Relaxed surfaces of Ta5GaB2 (I4/mcm)

Miller indices refer to the conventional cell with roughly a = 6.3 Å, c = 11.7 Å. A slab's termination, or an adsorbate's site, needn't be the most stable one. Unless it was free, the lattice is the bulk crystal's, which may come from another functional.

A (211) slab (24 B, 12 Ga and 60 Ta atoms), relaxed in r2SCAN:
96
Lattice="11.4826 0 0 0.904 14.6065 0 0 0 23.0631" pbc="T T F"
Ta 3.852 9.693 7.611
B 10.235 6.796 7.987
Ga 5.421 7.297 7.971
B 10.672 14.124 7.973
Ga 5.854 14.558 7.969
Ta 10.439 1.656 8.079
Ta 10.927 8.917 8.056
B 1.089 1.273 8.195
B 1.618 8.568 8.154
Ta 4.35 12.336 8.518
Ta 7.546 0.043 8.579
Ta 3.875 5.128 8.582
Ta 8.031 7.331 8.599
Ta 6.747 4.869 8.728
Ta 0.929 6.425 8.728
Ta 7.195 12.153 8.704
Ta 1.385 13.774 8.713
Ta 1.702 10.743 8.95
Ta 1.311 3.407 8.958
Ta 9.631 4.906 9.203
Ta 10.078 12.214 9.167
Ta 5.586 2.276 9.297
Ga 8.252 2.542 9.335
Ta 6.063 9.602 9.316
Ga 8.742 9.833 9.329
Ta 2.848 0.838 9.512
Ta 3.284 8.026 9.609
B 0.424 1.299 9.875
B 3.48 3.17 9.905
B 0.91 8.602 9.859
B 3.894 10.393 9.859
Ta 9.759 0.112 10.245
Ta 10.236 7.403 10.262
B 5.086 4.328 10.456
B 5.551 11.649 10.455
B 8.085 6.164 10.603
B 8.526 13.463 10.568
Ta 6.183 14.033 10.644
Ta 5.738 6.706 10.671
Ga 12.143 12.314 10.843
Ga 11.72 4.986 10.896
Ta 10.354 2.702 11.13
Ta 10.825 9.999 11.119
Ta 3.346 12.402 11.113
Ta 2.912 5.12 11.153
Ta 7.354 4.054 11.433
Ta 7.798 11.356 11.418
Ta 1.705 2.575 11.532
Ta 2.157 9.878 11.532
Ta 7.538 1.097 11.63
Ta 7.998 8.401 11.645
Ta 0.498 0.03 11.91
Ta 4.538 2.449 11.933
Ta 4.971 9.757 11.944
Ta 0.967 7.355 11.95
Ga 3.172 0.164 12.167
Ga 3.654 7.443 12.22
Ta 9.614 5.723 12.419
Ta 10.058 13.05 12.392
B 7.271 6.294 12.496
B 7.712 13.593 12.46
B 9.807 0.822 12.607
B 10.246 8.107 12.608
Ta 5.134 5.038 12.818
Ta 5.561 12.354 12.801
B 11.413 1.981 13.158
B 2.986 3.851 13.188
B 11.903 9.363 13.204
B 3.404 11.155 13.204
Ta 1.03 11.731 13.454
Ta 0.562 4.313 13.551
Ga 6.64 2.608 13.729
Ga 7.055 9.924 13.735
Ta 9.734 10.154 13.747
Ta 9.306 2.874 13.767
Ta 5.262 0.244 13.86
Ta 5.718 7.543 13.897
Ta 2.099 1.743 14.105
Ta 2.611 9.014 14.113
Ta 8.145 0.281 14.335
Ta 3.385 13.332 14.335
Ta 2.929 5.983 14.35
Ta 8.602 7.604 14.359
Ta 11.018 0.023 14.481
Ta 7.346 5.107 14.484
Ta 11.446 7.421 14.545
Ta 7.766 12.426 14.464
B 2.321 3.878 14.868
B 2.696 11.189 14.909
Ta 4.453 3.494 14.984
Ta 4.87 10.84 15.007
Ga 9.942 5.199 15.094
B 5.124 5.633 15.09
Ga 10.376 12.46 15.092
B 5.561 12.96 15.076
Ta 11.944 10.063 15.452

A (211) slab with OH added as an adsorbate (24 B, 12 Ga, 1 H, 1 O and 60 Ta atoms), relaxed in r2SCAN with the first 57 atoms held:
98
Lattice="11.4826 0 0 0.904 14.6065 0 0 0 23.0631" pbc="T T F"
Ta 3.852 9.693 6.361
B 10.235 6.796 6.737
Ga 5.421 7.297 6.721
B 10.672 14.124 6.723
Ga 5.854 14.558 6.719
Ta 10.439 1.656 6.829
Ta 10.927 8.917 6.806
B 1.089 1.273 6.945
B 1.618 8.568 6.904
Ta 7.546 0.043 7.329
Ta 3.875 5.128 7.332
Ta 8.031 7.331 7.349
Ta 4.35 12.336 7.268
Ta 6.747 4.869 7.478
Ta 0.929 6.425 7.478
Ta 7.195 12.153 7.454
Ta 1.385 13.774 7.463
Ta 1.311 3.407 7.708
Ta 1.702 10.743 7.7
Ta 10.078 12.214 7.917
Ta 5.586 2.276 8.047
Ta 9.631 4.906 7.953
Ga 8.252 2.542 8.085
Ta 6.063 9.602 8.066
Ga 8.742 9.833 8.079
Ta 2.848 0.838 8.262
Ta 3.284 8.026 8.359
B 0.424 1.299 8.625
B 0.91 8.602 8.609
B 3.894 10.393 8.609
B 3.48 3.17 8.655
Ta 9.759 0.112 8.995
Ta 10.236 7.403 9.012
B 5.086 4.328 9.206
B 5.551 11.649 9.205
B 8.526 13.463 9.318
B 8.085 6.164 9.353
Ta 5.738 6.706 9.421
Ta 6.183 14.033 9.394
Ga 11.72 4.986 9.646
Ga 12.143 12.314 9.593
Ta 10.354 2.702 9.88
Ta 2.912 5.12 9.903
Ta 10.825 9.999 9.869
Ta 3.346 12.402 9.863
Ta 7.354 4.054 10.183
Ta 7.798 11.356 10.168
Ta 1.705 2.575 10.282
Ta 2.157 9.878 10.282
Ta 7.538 1.097 10.38
Ta 7.998 8.401 10.395
Ta 0.498 0.03 10.66
Ta 4.538 2.449 10.683
Ta 0.967 7.355 10.7
Ta 4.971 9.757 10.694
Ga 3.172 0.164 10.917
Ga 3.654 7.443 10.97
Ta 10.058 13.046 11.144
Ta 9.613 5.719 11.167
B 7.27 6.295 11.243
B 7.716 13.592 11.21
B 9.789 0.818 11.349
B 10.246 8.104 11.357
Ta 5.572 12.348 11.545
Ta 5.134 5.04 11.569
B 11.431 1.99 11.915
B 2.985 3.856 11.933
B 11.903 9.359 11.953
B 3.404 11.151 11.954
Ta 1.028 11.721 12.2
Ta 0.567 4.31 12.297
Ga 6.641 2.608 12.482
Ta 9.306 2.877 12.507
Ga 7.058 9.918 12.483
Ta 9.734 10.151 12.495
Ta 5.268 0.242 12.596
Ta 5.717 7.546 12.648
Ta 2.126 1.781 12.877
Ta 2.612 9.013 12.866
Ta 8.137 0.279 13.085
Ta 2.938 5.988 13.105
Ta 8.603 7.603 13.106
Ta 3.394 13.296 13.101
Ta 10.986 0.006 13.209
Ta 7.353 5.106 13.228
Ta 7.76 12.422 13.214
Ta 11.447 7.421 13.295
B 2.325 3.89 13.623
Ta 4.462 3.502 13.727
Ta 4.872 10.831 13.739
B 2.693 11.182 13.664
Ga 9.949 5.193 13.841
B 5.133 5.638 13.844
Ga 10.37 12.461 13.846
B 5.555 12.965 13.823
Ta 11.937 10.055 14.199
O 1.394 0.24 14.286
H 1.554 0.32 15.233
